Relaxed point defects in BeGa2O4 (R-3)

Each is one defect in a periodic cell, named by the atoms that it adds and removes. Nearby atoms may have rearranged, and its site needn't be the most stable one. Unless it was free, the lattice is the bulk crystal's, which may come from another functional.

N in place of one O atom (Be12Ga24NO47, charge -1), loosely relaxed in r2SCAN:
84
Lattice="6.7222 -3.8811 5.9636 -6.7222 -3.8811 5.9636 0 -7.7622 -5.9636" pbc="T T T"
O -2.188 -9.101 -3.721
O 2.224 -8.976 -3.742
O -0.065 -5.2 -3.706
Ga -1.656 -10.019 -2.221
Ga -1.118 -5.172 -2.196
Ga 2.778 -8.156 -2.148
Ga 1.127 -10.288 -0.776
Ga -2.755 -7.448 -0.775
Ga 1.659 -5.56 -0.785
O -2.009 -9.16 -0.619
N 2.486 -9.054 -0.582
O -0.2 -5.312 -0.603
O -2.233 -11.506 0.718
Be -1.556 -10.016 0.743
Be 2.774 -8.065 0.743
O -2.251 -6.535 0.749
O 2.157 -6.464 0.739
Ga -1.562 -2.159 0.695
Ga -4.034 -11.848 0.762
O 0.047 -10.345 0.754
Ga 5.561 -9.195 0.759
O 4.399 -7.791 0.843
Be -1.161 -5.265 0.753
O -2.115 -3.932 0.758
O 4.609 -10.75 0.902
O -4.841 -10.194 0.86
O 0.272 -2.348 0.858
O -1.899 -9.195 2.099
O 2.225 -8.697 2.146
O -0.306 -5.407 2.112
O 2.392 -11.581 2.226
Be 4.026 -11.412 2.24
Ga 1.178 -10.2 2.211
Be -5.169 -9.415 2.245
O -4.513 -7.904 2.24
Ga -2.713 -7.557 2.227
Ga 1.53 -5.541 2.219
O 2.122 -3.8 2.213
Be 1.145 -2.467 2.229
O -0.179 -13.065 2.352
O 4.701 -5.274 2.364
O -4.497 -4.935 2.382
O -2.108 -11.729 3.647
O 4.52 -10.582 3.601
O -4.698 -10.278 3.584
O 0.178 -2.493 3.579
Be -1.152 -13.048 3.706
Ga -1.525 -10.011 3.709
Ga 2.712 -7.966 3.74
Ga -1.184 -5.323 3.723
Be -4.015 -4.107 3.741
O -2.391 -3.941 3.734
O 0.313 -10.106 3.842
O 4.505 -7.583 3.795
O -2.22 -6.842 3.841
O 1.86 -6.35 3.833
Be 5.137 -6.048 3.762
O -0.3 -13.1 5.096
O 4.754 -5.208 5.087
O -4.534 -4.804 5.102
Ga 1.526 -13.274 5.21
O 2.141 -11.547 5.213
Be 1.177 -10.216 5.209
O -2.155 -9.105 5.204
O 2.259 -8.974 5.228
O -4.359 -7.732 5.209
Be -2.726 -7.543 5.209
Ga -5.549 -6.334 5.229
Be 1.529 -5.558 5.205
O -0.105 -5.301 5.212
O 2.141 -4.093 5.213
Ga 3.868 -3.466 5.232
O 0.224 -10.18 6.574
O -2.232 -6.723 6.565
O 2.004 -6.398 6.575
Ga -1.635 -9.989 6.736
Ga -1.125 -5.211 6.737
Ga 2.794 -8.084 6.751
Ga 1.676 -5.508 8.15
Ga 1.107 -10.312 8.187
Ga -2.773 -7.452 8.172
O 0.063 -10.268 9.707
O -2.155 -6.576 9.65
O 2.151 -6.424 9.688

N in place of one O atom (Be12Ga24NO47, charge +1), loosely relaxed in r2SCAN:
84
Lattice="6.7222 -3.8811 5.9636 -6.7222 -3.8811 5.9636 0 -7.7622 -5.9636" pbc="T T T"
O -2.19 -9.14 -3.743
O 2.271 -8.976 -3.714
O 0.001 -5.322 -3.737
Ga -1.088 -5.314 -2.29
Ga -1.641 -10.005 -2.205
Ga 2.777 -8.089 -2.18
Ga 1.121 -10.302 -0.764
Ga -2.769 -7.475 -0.756
Ga 1.638 -5.52 -0.788
O -0.239 -5.273 -0.673
O -2.014 -9.179 -0.601
O 2.265 -8.812 -0.556
O -2.15 -3.959 0.575
Ga -4.007 -11.868 0.744
O 0.047 -10.377 0.724
O 2.108 -6.416 0.747
Be -1.186 -5.289 0.71
Ga -1.521 -2.239 0.732
O -2.218 -11.515 0.779
Be -1.566 -10.029 0.756
Ga 5.545 -9.225 0.797
Be 2.586 -7.981 0.837
O -2.22 -6.568 0.751
O 4.536 -10.764 0.876
O -4.772 -10.21 0.864
O 0.306 -2.346 0.864
N 4.344 -7.812 1.377
O -1.877 -9.237 2.139
O 1.918 -8.661 2.1
O -0.326 -5.338 2.091
O 2.361 -11.61 2.235
Be 3.983 -11.461 2.223
Ga 1.091 -10.291 2.239
Be -5.112 -9.439 2.233
O -4.468 -7.927 2.247
Ga -2.664 -7.582 2.239
Ga 1.5 -5.481 2.23
O 2.128 -3.769 2.231
Be 1.164 -2.445 2.242
O -0.222 -13.042 2.394
O -4.482 -4.925 2.356
O 4.401 -7.808 2.927
O 4.494 -10.648 3.591
O -4.681 -10.263 3.606
O 0.219 -2.4 3.598
Ga 2.572 -7.996 3.651
Be 5.405 -5.736 3.684
Ga -1.193 -5.321 3.719
Be -4.008 -4.098 3.729
O -2.377 -3.926 3.708
Be -1.166 -13.037 3.778
Ga -1.533 -9.991 3.777
O 1.967 -6.287 3.829
O -2.132 -11.719 3.914
O 0.288 -10.169 3.879
O -2.167 -6.873 3.855
O -0.316 -13.15 5.149
O 4.84 -5.312 5.065
O -4.519 -4.814 5.09
Ga 1.521 -13.294 5.238
O 2.134 -11.563 5.227
Be 1.176 -10.25 5.21
O 2.28 -8.968 5.172
O -4.341 -7.727 5.213
Be -2.707 -7.544 5.231
Ga -5.521 -6.339 5.227
Be 1.553 -5.512 5.208
O -0.071 -5.242 5.189
O 2.209 -4.02 5.217
Ga 3.997 -3.663 5.219
O -2.159 -9.116 5.287
O 0.247 -10.191 6.579
O -2.238 -6.669 6.555
O 1.981 -6.365 6.571
Ga 2.753 -8.059 6.717
Ga -1.091 -5.196 6.725
Ga -1.605 -9.982 6.813
Ga 1.178 -10.336 8.157
Ga -2.788 -7.345 8.165
Ga 1.634 -5.537 8.184
O -1.862 -8.972 8.342
O 0.089 -10.306 9.678
O -2.255 -6.516 9.721
O 2.125 -6.443 9.705

N in place of one O atom (Be12Ga24NO47, charge +3), loosely relaxed in r2SCAN:
84
Lattice="6.7222 -3.8811 5.9636 -6.7222 -3.8811 5.9636 0 -7.7622 -5.9636" pbc="T T T"
O -2.193 -9.072 -3.796
O 2.169 -8.92 -3.778
O -0.099 -5.24 -3.784
Ga 3.248 -8.865 -2.351
Ga -1.759 -9.952 -2.249
Ga -1.111 -5.213 -2.222
O 2.021 -6.972 -1.507
Ga 0.657 -10.97 -0.832
N 2.336 -7.979 -0.843
Ga -2.777 -7.42 -0.783
O -2.087 -9.162 -0.623
O -0.226 -5.362 -0.6
Ga 1.583 -5.339 -0.427
O 4.326 -7.792 0.606
Ga -4.008 -11.773 0.739
O -2.196 -11.524 0.742
O 0.063 -10.208 0.701
Be -1.6 -9.974 0.73
Ga 5.525 -9.202 0.685
O -2.125 -3.988 0.722
Ga -1.524 -2.269 0.732
O 4.451 -10.665 0.827
O -4.766 -10.112 0.846
O -2.253 -6.558 0.763
Be -1.193 -5.309 0.768
O 0.302 -2.419 0.847
Be 2.747 -7.732 0.926
O 2.296 -6.208 1.006
Be -5.296 -9.119 1.884
O -1.995 -9.243 2.105
O 2.201 -8.628 2.078
O -0.308 -5.375 2.135
O 2.363 -11.555 2.201
Be 3.989 -11.384 2.212
Ga 1.19 -10.158 2.176
Ga -2.721 -7.567 2.225
Be 1.112 -2.436 2.22
O -4.54 -7.863 2.299
O 4.796 -5.289 2.355
O -4.508 -4.904 2.389
O 2.134 -3.725 2.359
Ga 1.485 -5.437 2.452
O -1.95 -11.785 3.634
O 4.51 -10.592 3.572
O 4.509 -7.633 3.645
O 0.134 -2.444 3.574
Be -0.95 -13.05 3.69
Ga -1.494 -10 3.69
Ga 2.713 -8.004 3.74
Be 5.196 -6.158 3.713
Ga -1.258 -5.318 3.696
Be -4.01 -4.075 3.724
O -2.392 -3.917 3.727
O 0.329 -10.08 3.804
O -2.175 -6.874 3.846
O 1.862 -6.388 3.939
O -0.255 -13.256 5.078
Ga 1.587 -13.276 5.149
O 4.842 -5.348 5.068
O -4.561 -4.713 5.102
O 2.122 -11.541 5.213
Be 1.179 -10.224 5.183
O -2.23 -9.145 5.161
O 2.273 -9 5.216
O -4.345 -7.653 5.202
Be -2.711 -7.564 5.181
Ga -5.547 -6.237 5.201
O -0.078 -5.055 5.203
O 2.23 -4.094 5.228
Be 1.626 -5.631 5.274
Ga 4.014 -3.758 5.254
O 0.215 -10.22 6.554
O -2.192 -6.769 6.557
O 2.028 -6.413 6.58
Ga -1.618 -9.978 6.683
Ga 2.788 -8.118 6.742
Ga -1.141 -5.255 6.76
Ga -2.77 -7.562 8.11
Ga 1.731 -5.505 8.136
Ga 1.09 -10.236 8.178
O -0.141 -5.431 8.29
O 0.078 -10.341 9.702
O -2.361 -6.524 9.686
O 2.254 -6.382 9.654

N in place of one O atom (Be12Ga24NO47, charge +2, atomic moments summing to 0.8 μB), loosely relaxed in r2SCAN:
84
Lattice="6.7222 -3.8811 5.9636 -6.7222 -3.8811 5.9636 0 -7.7622 -5.9636" pbc="T T T"
O -2.271 -9.135 -3.824
O 2.212 -9.001 -3.733
O -0.026 -5.178 -3.694
Ga -1.89 -10.1 -2.342
Ga 2.886 -8.082 -2.29
Ga -1.09 -5.212 -2.197
Ga 0.291 -9.528 -0.762
Ga -2.713 -7.441 -0.787
Ga 1.681 -5.531 -0.773
O -1.747 -9.145 -0.669
N 2.163 -9.036 -0.725
O 2.457 -10.35 -0.566
O -0.182 -5.35 -0.601
Ga -4.089 -11.889 0.732
O -2.278 -11.546 0.743
O 4.379 -7.827 0.717
Ga -1.559 -2.237 0.667
O -0.023 -10.338 0.828
Ga 5.656 -9.152 0.766
O -2.218 -6.581 0.755
O 2.148 -6.465 0.766
Be -1.14 -5.304 0.756
O -2.117 -3.986 0.75
O 4.73 -10.741 0.894
O -4.784 -10.192 0.874
Be -1.635 -10.098 0.871
Be 2.824 -7.902 0.911
O 0.262 -2.382 0.862
O 2.425 -11.598 2.073
O -1.978 -9.239 2.143
O 2.246 -8.729 2.109
O -0.297 -5.408 2.125
Be 4.05 -11.421 2.192
Ga 1.209 -10.254 2.193
Ga -2.72 -7.563 2.248
O -0.123 -13.034 2.345
Be -5.134 -9.417 2.253
O -4.506 -7.913 2.293
Ga 1.519 -5.544 2.265
O 4.653 -5.303 2.345
Be 1.097 -2.483 2.273
O -4.537 -4.971 2.39
O 2.103 -3.81 2.38
O 0.022 -2.433 3.537
O 4.542 -10.618 3.57
O -4.703 -10.31 3.617
Be -1.064 -13.028 3.688
O -2.041 -11.725 3.716
Ga -1.463 -9.974 3.742
Ga 2.728 -8.052 3.749
O 4.503 -7.638 3.732
Be 5.104 -6.115 3.707
Ga -1.17 -5.367 3.728
Be -4.048 -4.178 3.735
O 0.363 -10.134 3.828
O -2.429 -4.049 3.776
O -2.164 -6.892 3.857
O 1.838 -6.429 3.862
O -0.254 -13.189 5.082
O 4.626 -5.278 5.063
O -4.636 -4.787 5.087
Ga 1.567 -13.314 5.209
O 2.202 -11.599 5.185
Be 1.205 -10.28 5.206
O -2.159 -9.113 5.218
O 2.271 -9.031 5.238
Be -2.704 -7.55 5.22
Ga -5.577 -6.36 5.222
Be 1.269 -6.044 5.243
O -0.066 -5.292 5.233
Ga 4.247 -3.493 5.189
O -4.344 -7.72 5.264
O 0.218 -10.284 6.563
O -2.214 -6.723 6.57
O 1.963 -6.479 6.567
Ga -1.622 -9.998 6.726
Ga 2.804 -8.17 6.772
Ga -1.123 -5.211 6.763
Ga -2.802 -7.462 8.142
Ga 1.722 -5.528 8.141
Ga 1.073 -10.361 8.199
O -2.126 -6.531 9.586
O 0.019 -10.276 9.715
O 2.312 -6.391 9.679

N in place of one O atom (Be12Ga24NO47, atomic moments summing to 0.7 μB), loosely relaxed in r2SCAN:
84
Lattice="6.7222 -3.8811 5.9636 -6.7222 -3.8811 5.9636 0 -7.7622 -5.9636" pbc="T T T"
O -2.183 -9.131 -3.732
O 2.23 -8.953 -3.728
O -0.06 -5.274 -3.738
Ga -1.651 -10.005 -2.206
Ga 2.757 -8.064 -2.206
Ga -1.121 -5.224 -2.236
Ga 1.101 -10.322 -0.777
Ga -2.76 -7.457 -0.775
Ga 1.629 -5.514 -0.781
O -2.009 -9.166 -0.604
O 2.162 -8.791 -0.623
O -0.228 -5.3 -0.63
Ga -4.019 -11.845 0.743
O 0.067 -10.329 0.747
Ga 5.552 -9.248 0.738
Be 2.631 -7.975 0.737
N 4.336 -7.819 0.742
O -2.231 -6.566 0.748
O 2.072 -6.428 0.747
Be -1.179 -5.292 0.737
O -2.146 -3.973 0.708
Ga -1.53 -2.246 0.739
O -2.22 -11.504 0.788
Be -1.554 -10.01 0.759
O 4.567 -10.803 0.859
O -4.788 -10.184 0.863
O 0.299 -2.356 0.864
O -1.892 -9.209 2.123
O 2.149 -8.678 2.108
O -0.323 -5.359 2.112
O 2.372 -11.598 2.223
Be 4.005 -11.45 2.224
Ga 1.164 -10.219 2.237
Be -5.158 -9.4 2.227
O -4.507 -7.896 2.231
Ga -2.704 -7.563 2.236
Ga 1.504 -5.5 2.236
O 2.132 -3.779 2.232
Be 1.165 -2.456 2.231
O -0.218 -13.069 2.381
O 4.747 -5.242 2.366
O -4.489 -4.911 2.371
O 4.507 -10.619 3.581
O -4.686 -10.227 3.591
O 4.506 -7.627 3.585
O 0.2 -2.45 3.584
Ga -1.53 -9.995 3.741
Ga 2.698 -7.951 3.699
Be 5.18 -6.119 3.7
Ga -1.19 -5.313 3.726
Be -4.005 -4.094 3.732
Be -1.166 -13.071 3.75
O -2.135 -11.731 3.841
O -2.212 -6.831 3.844
O 1.896 -6.305 3.842
O -2.381 -3.926 3.755
O 0.3 -10.141 3.853
O -0.287 -13.214 5.091
O 4.79 -5.367 5.078
O -4.53 -4.796 5.095
Ga 1.538 -13.28 5.218
O 2.137 -11.547 5.211
Be 1.185 -10.213 5.207
O -2.136 -9.066 5.22
O 2.269 -8.959 5.188
O -4.353 -7.713 5.218
Be -2.722 -7.531 5.213
Ga -5.546 -6.322 5.217
Be 1.541 -5.517 5.212
O -0.084 -5.215 5.209
O 2.209 -4.022 5.215
Ga 4.014 -3.702 5.206
O 0.253 -10.137 6.567
O -2.238 -6.692 6.568
O 1.979 -6.365 6.572
Ga -1.612 -9.985 6.735
Ga 2.752 -8.061 6.725
Ga -1.114 -5.207 6.735
Ga 1.129 -10.296 8.174
Ga -2.765 -7.442 8.165
Ga 1.64 -5.522 8.177
O 0.08 -10.302 9.69
O -2.255 -6.552 9.697
O 2.166 -6.42 9.692
